Relaxed structures from a DFT study of In on Rh's site at the coherent twin boundary on (111) in Rh (Fm-3m)

They can include metastable forms and reference structures, such as a clean host or a free molecule. Learned potentials proposed many of the starting structures, and made any amorphous part.

A guest at one site (InRh191), relaxed in r2SCAN:
192
Lattice="8.0634 -4.6554 0 0 9.3109 0 0 0 35.1183" pbc="T T T"
Rh 5.376 -3.104 2.181
Rh 1.343 -0.776 2.178
Rh 4.032 -0.776 2.178
Rh 6.72 -0.776 2.186
Rh 0 1.551 2.178
Rh 2.688 1.552 2.186
Rh 5.376 1.551 2.178
Rh 1.345 3.88 2.178
Rh 4.031 3.88 2.178
Rh 6.719 3.879 2.186
Rh 0 6.207 2.181
Rh 2.688 6.208 2.186
Rh 6.722 -3.875 4.379
Rh 5.371 -1.551 4.379
Rh 8.051 -1.545 4.361
Rh 1.343 0.775 4.377
Rh 4.033 0.775 4.377
Rh 6.717 0.78 4.379
Rh 2.688 3.105 4.377
Rh 5.388 3.111 4.361
Rh 1.342 5.427 4.379
Rh 4.034 5.427 4.379
Rh 2.688 7.745 4.361
Rh 0.005 7.759 4.379
Rh 2.688 -0.026 6.536
Rh 1.321 2.341 6.536
Rh 4.055 2.341 6.536
Rh 6.717 -2.325 6.566
Rh 0.005 0.003 6.571
Rh 5.371 0.003 6.571
Rh 8.06 0.001 6.566
Rh 6.722 2.33 6.566
Rh 2.688 4.65 6.571
Rh 5.379 4.656 6.566
Rh 1.345 6.98 6.566
Rh 4.031 6.98 6.566
Rh 5.376 -3.104 8.777
Rh 8.02 -3.11 8.777
Rh 4.059 -0.81 8.777
Rh 6.722 -0.777 8.777
Rh 5.419 1.546 8.777
In 2.688 1.552 8.777
Rh 1.327 3.92 8.777
Rh 4.048 3.92 8.777
Rh 6.717 3.878 8.777
Rh 0 6.207 8.777
Rh 2.688 6.21 8.777
Rh 1.317 8.5 8.777
Rh 6.717 -2.325 10.988
Rh 0.005 0.003 10.983
Rh 2.688 -0.026 11.019
Rh 5.371 0.003 10.983
Rh 8.06 0.001 10.988
Rh 1.321 2.341 11.019
Rh 4.055 2.341 11.019
Rh 6.722 2.33 10.988
Rh 2.688 4.65 10.983
Rh 5.379 4.656 10.988
Rh 1.345 6.98 10.988
Rh 4.031 6.98 10.988
Rh 6.722 -3.875 13.176
Rh 5.371 -1.551 13.176
Rh 8.051 -1.545 13.194
Rh 1.343 0.775 13.178
Rh 4.033 0.775 13.178
Rh 6.717 0.78 13.176
Rh 2.688 3.105 13.178
Rh 5.388 3.111 13.194
Rh 1.342 5.427 13.176
Rh 4.034 5.427 13.176
Rh 2.688 7.745 13.194
Rh 0.005 7.759 13.176
Rh 5.376 -3.104 15.374
Rh 1.343 -0.776 15.376
Rh 4.032 -0.776 15.376
Rh 6.72 -0.776 15.369
Rh 0 1.551 15.376
Rh 2.688 1.552 15.369
Rh 5.376 1.551 15.376
Rh 1.345 3.88 15.376
Rh 4.031 3.88 15.376
Rh 6.719 3.879 15.369
Rh 0 6.207 15.374
Rh 2.688 6.208 15.369
Rh 6.719 -2.327 17.567
Rh -0.001 0 17.565
Rh 2.688 0.001 17.566
Rh 5.376 0 17.565
Rh 8.063 0 17.567
Rh 1.344 2.327 17.566
Rh 4.031 2.327 17.566
Rh 6.72 2.328 17.567
Rh 2.688 4.656 17.565
Rh 5.377 4.656 17.567
Rh 1.344 6.982 17.567
Rh 4.031 6.982 17.567
Rh 6.72 -3.879 19.759
Rh 2.688 -1.552 19.76
Rh 5.376 -1.552 19.759
Rh 1.345 0.776 19.761
Rh 4.031 0.776 19.761
Rh 6.719 0.776 19.759
Rh 0 3.104 19.76
Rh 2.688 3.103 19.761
Rh 5.376 3.104 19.76
Rh 1.344 5.431 19.759
Rh 4.032 5.431 19.759
Rh 0 7.759 19.759
Rh 5.376 -3.104 21.954
Rh 1.344 -0.776 21.954
Rh 4.032 -0.776 21.954
Rh 6.719 -0.776 21.953
Rh 0 1.552 21.954
Rh 2.688 1.552 21.954
Rh 5.376 1.552 21.954
Rh 1.344 3.88 21.954
Rh 4.032 3.88 21.954
Rh 6.72 3.88 21.953
Rh 0 6.207 21.954
Rh 2.688 6.207 21.953
Rh 4.032 -2.328 24.139
Rh 6.72 -2.328 24.139
Rh -0.001 0 24.139
Rh 2.688 0 24.138
Rh 5.376 0 24.139
Rh 1.344 2.328 24.138
Rh 4.031 2.328 24.138
Rh 6.719 2.328 24.139
Rh 0 4.655 24.139
Rh 2.688 4.656 24.139
Rh 5.376 4.655 24.139
Rh 1.344 6.983 24.139
Rh 6.719 -3.879 26.336
Rh 2.688 -1.552 26.336
Rh 5.375 -1.552 26.336
Rh 1.344 0.776 26.336
Rh 4.032 0.776 26.336
Rh 6.72 0.776 26.336
Rh 0 3.104 26.336
Rh 2.688 3.103 26.336
Rh 5.376 3.104 26.336
Rh 1.343 5.431 26.336
Rh 4.032 5.431 26.336
Rh 0 7.759 26.336
Rh 4.032 -2.328 28.534
Rh 6.72 -2.328 28.534
Rh -0.001 0 28.534
Rh 2.688 0 28.534
Rh 5.376 0 28.534
Rh 1.344 2.328 28.534
Rh 4.031 2.328 28.534
Rh 6.719 2.328 28.534
Rh 0 4.655 28.534
Rh 2.688 4.656 28.534
Rh 5.376 4.655 28.534
Rh 1.344 6.983 28.534
Rh 5.376 -3.104 30.719
Rh 1.344 -0.776 30.719
Rh 4.032 -0.776 30.719
Rh 6.719 -0.776 30.72
Rh 0 1.552 30.719
Rh 2.688 1.552 30.719
Rh 5.376 1.552 30.719
Rh 1.344 3.88 30.719
Rh 4.032 3.88 30.719
Rh 6.72 3.88 30.72
Rh 0 6.207 30.719
Rh 2.688 6.207 30.72
Rh 6.72 -3.879 32.914
Rh 2.688 -1.552 32.913
Rh 5.376 -1.552 32.914
Rh 1.345 0.776 32.912
Rh 4.031 0.776 32.912
Rh 6.719 0.776 32.914
Rh 0 3.104 32.913
Rh 2.688 3.103 32.912
Rh 5.376 3.104 32.913
Rh 1.344 5.431 32.914
Rh 4.032 5.431 32.914
Rh 0 7.759 32.914
Rh 6.719 -2.327 35.106
Rh -0.001 0 35.108
Rh 2.688 0.001 35.107
Rh 5.376 0 35.108
Rh 8.063 0 35.106
Rh 1.344 2.327 35.107
Rh 4.031 2.327 35.107
Rh 6.72 2.328 35.106
Rh 2.688 4.656 35.108
Rh 5.377 4.656 35.106
Rh 1.344 6.982 35.106
Rh 4.031 6.982 35.106

A guest at one site (InRh191), relaxed in r2SCAN:
192
Lattice="8.0634 -4.6554 0 0 9.3109 0 0 0 35.1183" pbc="T T T"
Rh 5.365 -3.098 2.165
Rh 1.344 -0.776 2.178
Rh 4.029 -0.772 2.184
Rh 6.718 -0.781 2.184
Rh 0 1.552 2.178
Rh 2.698 1.558 2.165
Rh 5.381 1.553 2.184
Rh 1.346 3.875 2.184
Rh 4.035 3.883 2.184
Rh 6.719 3.879 2.178
Rh 0 6.195 2.165
Rh 2.683 6.208 2.184
Rh 6.695 -3.865 4.341
Rh 1.369 0.79 4.341
Rh 0 7.731 4.341
Rh 5.37 -1.55 4.38
Rh 2.682 -1.548 4.389
Rh 4.036 0.78 4.38
Rh 6.721 0.77 4.38
Rh 0 3.096 4.389
Rh 2.694 3.105 4.38
Rh 5.382 3.107 4.389
Rh 1.343 5.426 4.38
Rh 4.027 5.435 4.38
Rh 4.032 -2.328 6.579
Rh 6.7 -2.295 6.577
In 0 0 6.586
Rh 2.726 0 6.577
Rh 5.376 0 6.575
Rh 4.032 2.328 6.579
Rh 6.701 2.295 6.577
Rh 1.363 2.36 6.577
Rh 0 4.656 6.579
Rh 2.688 4.655 6.575
Rh 5.338 4.656 6.577
Rh 1.363 6.95 6.577
Rh 5.379 -3.106 8.782
Rh 1.372 -0.792 8.824
Rh 4.035 -0.776 8.786
Rh 6.718 -0.773 8.786
Rh 2.684 1.55 8.782
Rh 5.374 1.55 8.786
Rh 0 1.585 8.824
Rh 1.345 3.882 8.786
Rh 4.029 3.879 8.786
Rh 6.691 3.863 8.824
Rh 0 6.211 8.782
Rh 2.69 6.205 8.786
Rh 4.032 -2.328 10.989
Rh 6.715 -2.326 10.996
Rh 0 0 10.981
Rh 2.692 0.003 10.996
Rh 5.376 0 10.99
Rh 1.349 2.33 10.996
Rh 4.031 2.327 10.989
Rh 6.72 2.323 10.996
Rh 0 4.656 10.989
Rh 2.688 4.655 10.99
Rh 5.371 4.659 10.996
Rh 1.343 6.978 10.996
Rh 6.72 -3.88 13.176
Rh 2.689 -1.553 13.179
Rh 5.375 -1.551 13.176
Rh 1.344 0.776 13.176
Rh 4.032 0.776 13.176
Rh 6.719 0.775 13.176
Rh 0 3.105 13.179
Rh 2.688 3.104 13.176
Rh 5.374 3.103 13.179
Rh 1.344 5.431 13.176
Rh 4.031 5.431 13.176
Rh 0 7.759 13.176
Rh 5.375 -3.103 15.37
Rh 1.344 -0.776 15.37
Rh 4.031 -0.775 15.371
Rh 6.719 -0.776 15.371
Rh 0 1.551 15.37
Rh 2.688 1.552 15.37
Rh 5.376 1.552 15.371
Rh 1.344 3.879 15.371
Rh 4.032 3.88 15.371
Rh 6.72 3.88 15.37
Rh 0 6.207 15.37
Rh 2.687 6.207 15.371
Rh 4.032 -2.328 17.563
Rh 6.72 -2.328 17.564
Rh 0 0 17.564
Rh 2.688 0 17.564
Rh 5.376 0 17.563
Rh 1.344 2.327 17.564
Rh 4.032 2.328 17.563
Rh 6.72 2.328 17.564
Rh 0 4.656 17.563
Rh 2.688 4.655 17.563
Rh 5.376 4.656 17.564
Rh 1.344 6.983 17.564
Rh 6.719 -3.88 19.757
Rh 2.688 -1.552 19.757
Rh 5.376 -1.552 19.757
Rh 1.344 0.776 19.757
Rh 4.032 0.776 19.757
Rh 6.719 0.776 19.757
Rh 0 3.103 19.757
Rh 2.688 3.104 19.757
Rh 5.376 3.104 19.757
Rh 1.344 5.431 19.757
Rh 4.032 5.431 19.757
Rh 0 7.759 19.757
Rh 5.376 -3.104 21.951
Rh 1.344 -0.776 21.952
Rh 4.032 -0.776 21.951
Rh 6.72 -0.776 21.951
Rh 0 1.552 21.952
Rh 2.688 1.552 21.951
Rh 5.376 1.552 21.951
Rh 1.344 3.88 21.951
Rh 4.032 3.879 21.951
Rh 6.719 3.879 21.952
Rh 0 6.207 21.951
Rh 2.688 6.207 21.951
Rh 4.032 -2.328 24.136
Rh 6.719 -2.328 24.136
Rh 0 0 24.136
Rh 2.688 0 24.136
Rh 5.376 0 24.136
Rh 1.344 2.328 24.136
Rh 4.032 2.328 24.136
Rh 6.72 2.328 24.136
Rh 0 4.655 24.136
Rh 2.688 4.655 24.136
Rh 5.376 4.656 24.136
Rh 1.344 6.983 24.136
Rh 6.72 -3.88 26.334
Rh 2.688 -1.552 26.334
Rh 5.376 -1.552 26.334
Rh 1.344 0.776 26.334
Rh 4.032 0.776 26.334
Rh 6.719 0.776 26.334
Rh 0 3.104 26.334
Rh 2.688 3.104 26.334
Rh 5.376 3.104 26.334
Rh 1.344 5.431 26.334
Rh 4.032 5.431 26.334
Rh 0 7.759 26.334
Rh 4.031 -2.327 28.533
Rh 6.719 -2.327 28.531
Rh 0 0 28.532
Rh 2.688 0 28.531
Rh 5.376 0 28.532
Rh 1.344 2.328 28.531
Rh 4.032 2.328 28.533
Rh 6.719 2.327 28.531
Rh 0 4.655 28.533
Rh 2.688 4.655 28.532
Rh 5.375 4.656 28.531
Rh 1.344 6.983 28.531
Rh 5.376 -3.104 30.717
Rh 1.343 -0.776 30.715
Rh 4.031 -0.776 30.718
Rh 6.72 -0.776 30.718
Rh 0 1.551 30.715
Rh 2.688 1.552 30.717
Rh 5.376 1.552 30.718
Rh 1.344 3.879 30.718
Rh 4.032 3.88 30.718
Rh 6.72 3.88 30.715
Rh 0 6.207 30.717
Rh 2.688 6.207 30.718
Rh 6.72 -3.88 32.911
Rh 2.688 -1.552 32.913
Rh 5.375 -1.552 32.911
Rh 1.344 0.776 32.911
Rh 4.033 0.777 32.911
Rh 6.72 0.775 32.911
Rh 0 3.104 32.913
Rh 2.689 3.104 32.911
Rh 5.375 3.103 32.913
Rh 1.344 5.43 32.911
Rh 4.031 5.432 32.911
Rh 0 7.759 32.911
Rh 4.033 -2.328 35.11
Rh 6.72 -2.327 35.101
Rh 0 0 35.106
Rh 2.688 -0.001 35.101
Rh 5.376 0 35.105
Rh 1.344 2.329 35.101
Rh 4.031 2.327 35.11
Rh 6.719 2.328 35.101
Rh 0 4.657 35.11
Rh 2.688 4.655 35.105
Rh 5.375 4.655 35.101
Rh 1.345 6.983 35.101

A guest at one site (InRh191), relaxed in r2SCAN:
192
Lattice="8.0634 -4.6554 0 0 9.3109 0 0 0 35.1183" pbc="T T T"
Rh 8.039 -3.089 2.143
Rh 2.713 1.566 2.143
Rh 1.344 8.506 2.143
Rh 5.372 -3.099 2.185
Rh 4.025 -0.772 2.191
Rh 6.714 -0.775 2.185
Rh 5.38 1.556 2.185
Rh 1.344 3.872 2.191
Rh 4.037 3.881 2.185
Rh 6.726 3.883 2.191
Rh 0.002 6.202 2.185
Rh 2.686 6.202 2.185
Rh 5.375 -1.552 4.39
Rh 8.044 -1.518 4.39
In 1.344 0.776 4.382
Rh 4.071 0.776 4.39
Rh 6.72 0.776 4.39
Rh 2.708 3.138 4.39
Rh 5.376 3.104 4.39
Rh 8.044 3.069 4.39
Rh 1.344 5.431 4.39
Rh 4.032 5.431 4.39
Rh 6.68 5.431 4.39
Rh 2.708 7.725 4.39
Rh 4.037 -2.329 6.585
Rh 6.725 -2.331 6.578
Rh 2.708 -0.012 6.626
Rh 5.379 -0.004 6.585
Rh 4.026 2.325 6.578
Rh 6.714 2.327 6.585
Rh 1.344 2.351 6.626
Rh 8.043 4.644 6.626
Rh 0.002 4.661 6.585
Rh 2.686 4.661 6.585
Rh 5.372 4.651 6.585
Rh 1.344 6.99 6.578
Rh 8.061 -3.102 8.795
Rh 4.04 -0.781 8.807
Rh 6.724 -0.776 8.785
Rh 5.374 1.547 8.785
Rh 2.691 1.553 8.795
Rh 8.061 1.556 8.785
Rh 1.344 3.889 8.807
Rh 4.027 3.88 8.785
Rh 6.711 3.875 8.807
Rh 2.69 6.211 8.785
Rh 5.378 6.203 8.785
Rh 1.344 8.532 8.795
Rh 4.034 -2.328 10.989
Rh 6.719 -2.327 10.989
Rh 0 0 10.991
Rh 2.688 0 10.991
Rh 5.377 -0.001 10.989
Rh 1.344 2.328 10.991
Rh 4.033 2.328 10.989
Rh 6.718 2.327 10.989
Rh 0 4.657 10.989
Rh 2.687 4.657 10.989
Rh 5.374 4.654 10.989
Rh 1.344 6.982 10.989
Rh 6.719 -3.879 13.175
Rh 2.688 -1.552 13.175
Rh 5.375 -1.552 13.174
Rh 1.344 0.776 13.174
Rh 4.032 0.776 13.175
Rh 6.72 0.776 13.173
Rh 0 3.104 13.175
Rh 2.688 3.104 13.175
Rh 5.376 3.104 13.174
Rh 1.344 5.431 13.174
Rh 4.032 5.431 13.173
Rh 0 7.758 13.175
Rh 5.376 -3.103 15.369
Rh 1.344 -0.776 15.369
Rh 4.032 -0.776 15.369
Rh 6.72 -0.776 15.369
Rh 0 1.552 15.369
Rh 2.688 1.552 15.369
Rh 5.375 1.552 15.369
Rh 1.344 3.88 15.369
Rh 4.032 3.879 15.369
Rh 6.719 3.879 15.369
Rh 0 6.207 15.369
Rh 2.687 6.207 15.369
Rh 4.032 -2.328 17.562
Rh 6.72 -2.328 17.562
Rh 0 0 17.562
Rh 2.688 0 17.562
Rh 5.376 0 17.562
Rh 1.344 2.328 17.562
Rh 4.032 2.328 17.562
Rh 6.719 2.328 17.562
Rh 0 4.656 17.562
Rh 2.688 4.656 17.562
Rh 5.376 4.655 17.562
Rh 1.344 6.983 17.562
Rh 6.72 -3.88 19.755
Rh 2.688 -1.552 19.755
Rh 5.375 -1.552 19.755
Rh 1.344 0.776 19.755
Rh 4.032 0.776 19.755
Rh 6.72 0.776 19.755
Rh 0 3.104 19.755
Rh 2.688 3.104 19.755
Rh 5.376 3.104 19.755
Rh 1.344 5.431 19.755
Rh 4.032 5.431 19.755
Rh 0 7.759 19.755
Rh 5.376 -3.104 21.949
Rh 1.344 -0.776 21.949
Rh 4.032 -0.776 21.949
Rh 6.72 -0.776 21.949
Rh 0 1.552 21.949
Rh 2.688 1.552 21.949
Rh 5.376 1.552 21.949
Rh 1.344 3.88 21.949
Rh 4.032 3.879 21.949
Rh 6.719 3.879 21.949
Rh 0 6.207 21.949
Rh 2.688 6.207 21.949
Rh 4.032 -2.328 24.134
Rh 6.719 -2.328 24.134
Rh 0 0 24.134
Rh 2.688 0 24.134
Rh 5.376 0 24.134
Rh 1.344 2.327 24.134
Rh 4.032 2.328 24.134
Rh 6.719 2.328 24.134
Rh 0 4.656 24.134
Rh 2.688 4.656 24.134
Rh 5.376 4.655 24.134
Rh 1.344 6.983 24.134
Rh 6.719 -3.879 26.331
Rh 2.688 -1.552 26.331
Rh 5.375 -1.552 26.333
Rh 1.344 0.776 26.331
Rh 4.032 0.776 26.331
Rh 6.72 0.776 26.331
Rh 0 3.104 26.331
Rh 2.688 3.104 26.331
Rh 5.376 3.104 26.333
Rh 1.344 5.431 26.333
Rh 4.032 5.431 26.331
Rh 0 7.759 26.331
Rh 4.032 -2.328 28.53
Rh 6.72 -2.328 28.53
Rh 0.001 0 28.528
Rh 2.687 0 28.528
Rh 5.375 0 28.53
Rh 1.344 2.327 28.528
Rh 4.032 2.328 28.53
Rh 6.72 2.328 28.53
Rh 0 4.655 28.53
Rh 2.688 4.655 28.53
Rh 5.376 4.655 28.53
Rh 1.344 6.983 28.53
Rh 5.375 -3.103 30.715
Rh 1.344 -0.776 30.714
Rh 4.032 -0.776 30.716
Rh 6.718 -0.776 30.715
Rh 0 1.552 30.714
Rh 2.688 1.552 30.714
Rh 5.376 1.553 30.715
Rh 1.344 3.88 30.716
Rh 4.033 3.88 30.715
Rh 6.719 3.879 30.716
Rh 0 6.206 30.715
Rh 2.688 6.206 30.715
Rh 2.689 -1.552 32.906
Rh 5.376 -1.552 32.914
Rh 1.344 0.776 32.91
Rh 4.032 0.775 32.906
Rh 6.72 0.776 32.91
Rh 0 3.104 32.906
Rh 2.687 3.104 32.906
Rh 5.375 3.103 32.914
Rh 8.063 3.103 32.906
Rh 1.344 5.432 32.914
Rh 4.032 5.431 32.91
Rh 6.719 5.431 32.906
Rh 6.709 -2.322 35.088
Rh -0.001 0 35.1
Rh 2.688 0 35.1
Rh 5.373 0.004 35.108
Rh 8.061 -0.005 35.108
Rh 1.344 2.328 35.1
Rh 4.042 2.334 35.088
Rh 6.725 2.328 35.108
Rh 2.69 4.651 35.108
Rh 5.379 4.66 35.108
Rh 1.344 6.971 35.088
Rh 4.027 6.984 35.108

A guest at one site (InRh191), relaxed in r2SCAN:
192
Lattice="8.0634 -4.6554 0 0 9.3109 0 0 0 35.1183" pbc="T T T"
Rh 0.006 0.004 -0.003
Rh 5.369 0.004 -0.003
Rh 2.688 4.648 -0.003
Rh 5.376 -3.104 2.193
Rh 8.023 -3.104 2.193
Rh 4.052 -0.811 2.193
Rh 6.72 -0.776 2.193
In 2.688 1.552 2.192
Rh 5.416 1.552 2.193
Rh 1.324 3.914 2.193
Rh 4.052 3.914 2.193
Rh 6.719 3.879 2.193
Rh 0 6.207 2.193
Rh 2.688 6.207 2.193
Rh 1.324 8.5 2.193
Rh 5.381 -1.553 4.398
Rh 2.688 -1.544 4.391
Rh 1.319 0.762 4.438
Rh 4.056 0.762 4.438
Rh 6.723 0.772 4.398
Rh 0.006 3.1 4.391
Rh 2.688 3.132 4.438
Rh 5.369 3.1 4.391
Rh 8.058 3.102 4.398
Rh 1.345 5.437 4.398
Rh 4.03 5.437 4.398
Rh 6.716 5.427 4.398
Rh 4.034 -2.323 6.585
Rh 6.723 -2.332 6.585
Rh 2.688 0 6.593
Rh 5.388 -0.007 6.605
Rh 1.344 2.328 6.593
Rh 4.032 2.328 6.593
Rh 6.716 2.324 6.585
Rh 8.052 4.649 6.605
Rh 0.005 4.655 6.585
Rh 2.688 4.669 6.605
Rh 5.37 4.655 6.585
Rh 1.342 6.988 6.585
Rh 5.376 -3.104 8.788
Rh 1.344 -0.776 8.792
Rh 4.032 -0.776 8.792
Rh 6.718 -0.775 8.783
Rh -0.001 1.552 8.792
Rh 2.688 1.552 8.787
Rh 5.376 1.552 8.792
Rh 1.344 3.88 8.792
Rh 4.032 3.88 8.792
Rh 6.721 3.88 8.783
Rh 0 6.207 8.788
Rh 2.688 6.206 8.783
Rh 6.719 -2.327 10.986
Rh 0 0 10.988
Rh 2.688 0 10.987
Rh 5.376 0 10.988
Rh 8.062 0 10.986
Rh 1.344 2.328 10.987
Rh 4.032 2.328 10.987
Rh 6.72 2.329 10.986
Rh 2.688 4.656 10.988
Rh 5.377 4.655 10.986
Rh 1.345 6.982 10.986
Rh 4.031 6.982 10.986
Rh 6.719 -3.88 13.173
Rh 2.688 -1.552 13.171
Rh 5.376 -1.552 13.173
Rh 1.344 0.776 13.172
Rh 4.032 0.776 13.172
Rh 6.72 0.776 13.173
Rh 0 3.104 13.171
Rh 2.688 3.104 13.172
Rh 5.376 3.104 13.171
Rh 1.344 5.432 13.173
Rh 4.032 5.432 13.173
Rh 0 7.759 13.173
Rh 5.376 -3.104 15.367
Rh 1.344 -0.776 15.366
Rh 4.032 -0.776 15.366
Rh 6.719 -0.776 15.365
Rh 0 1.552 15.366
Rh 2.688 1.552 15.366
Rh 5.376 1.552 15.366
Rh 1.344 3.879 15.366
Rh 4.032 3.879 15.366
Rh 6.72 3.88 15.365
Rh 0 6.207 15.367
Rh 2.688 6.207 15.365
Rh 4.031 -2.328 17.559
Rh 6.72 -2.328 17.559
Rh 0 0 17.559
Rh 2.688 0 17.559
Rh 5.376 0 17.559
Rh 1.344 2.328 17.559
Rh 4.032 2.328 17.559
Rh 6.719 2.328 17.559
Rh 0 4.655 17.559
Rh 2.688 4.656 17.559
Rh 5.376 4.655 17.559
Rh 1.344 6.983 17.559
Rh 6.72 -3.88 19.752
Rh 2.688 -1.552 19.752
Rh 5.376 -1.552 19.752
Rh 1.344 0.776 19.752
Rh 4.032 0.776 19.752
Rh 6.719 0.776 19.752
Rh 0 3.104 19.752
Rh 2.688 3.104 19.752
Rh 5.375 3.104 19.752
Rh 1.344 5.431 19.752
Rh 4.031 5.431 19.752
Rh 0 7.759 19.752
Rh 5.376 -3.104 21.947
Rh 1.344 -0.776 21.947
Rh 4.032 -0.776 21.947
Rh 6.719 -0.776 21.947
Rh 0 1.552 21.947
Rh 2.688 1.552 21.946
Rh 5.376 1.552 21.947
Rh 1.344 3.88 21.947
Rh 4.032 3.88 21.947
Rh 6.72 3.88 21.947
Rh 0 6.207 21.947
Rh 2.688 6.207 21.947
Rh 4.032 -2.328 24.132
Rh 6.72 -2.328 24.132
Rh 0 0 24.132
Rh 2.688 0 24.131
Rh 5.376 0 24.132
Rh 1.344 2.328 24.131
Rh 4.032 2.328 24.131
Rh 6.719 2.328 24.132
Rh 0 4.655 24.132
Rh 2.688 4.655 24.132
Rh 5.376 4.655 24.132
Rh 1.344 6.983 24.132
Rh 6.719 -3.879 26.33
Rh 2.688 -1.552 26.33
Rh 5.375 -1.552 26.33
Rh 1.344 0.776 26.328
Rh 4.031 0.776 26.328
Rh 6.72 0.776 26.33
Rh 0 3.104 26.33
Rh 2.688 3.103 26.328
Rh 5.375 3.104 26.33
Rh 1.343 5.431 26.33
Rh 4.032 5.431 26.33
Rh 0 7.759 26.33
Rh 6.719 -2.327 28.527
Rh 2.688 0 28.527
Rh 5.377 -0.001 28.529
Rh 8.062 0 28.527
Rh 1.344 2.327 28.527
Rh 4.031 2.327 28.527
Rh 6.72 2.329 28.527
Rh 2.688 4.656 28.529
Rh 5.377 4.656 28.527
Rh 8.063 4.655 28.529
Rh 1.344 6.982 28.527
Rh 4.031 6.982 28.527
Rh 5.376 -3.104 30.713
Rh 1.343 -0.776 30.709
Rh 4.033 -0.776 30.709
Rh 6.72 -0.776 30.718
Rh -0.001 1.551 30.709
Rh 2.688 1.552 30.714
Rh 5.376 1.551 30.709
Rh 1.344 3.88 30.709
Rh 4.031 3.88 30.709
Rh 6.719 3.879 30.718
Rh 0 6.207 30.713
Rh 2.688 6.208 30.718
Rh 6.723 -3.875 32.912
Rh 5.37 -1.551 32.912
Rh 8.053 -1.546 32.893
Rh 1.343 0.776 32.905
Rh 4.032 0.776 32.905
Rh 6.716 0.78 32.912
Rh 2.688 3.104 32.905
Rh 5.386 3.11 32.893
Rh 1.342 5.427 32.912
Rh 4.034 5.427 32.912
Rh 2.688 7.747 32.893
Rh 0.005 7.76 32.912
Rh 6.716 -2.324 35.107
Rh 2.688 -0.028 35.067
Rh 8.058 0.001 35.107
Rh 1.32 2.342 35.067
Rh 4.056 2.342 35.067
Rh 6.723 2.332 35.107
Rh 5.381 4.657 35.107
Rh 1.346 6.978 35.107
Rh 4.03 6.978 35.107
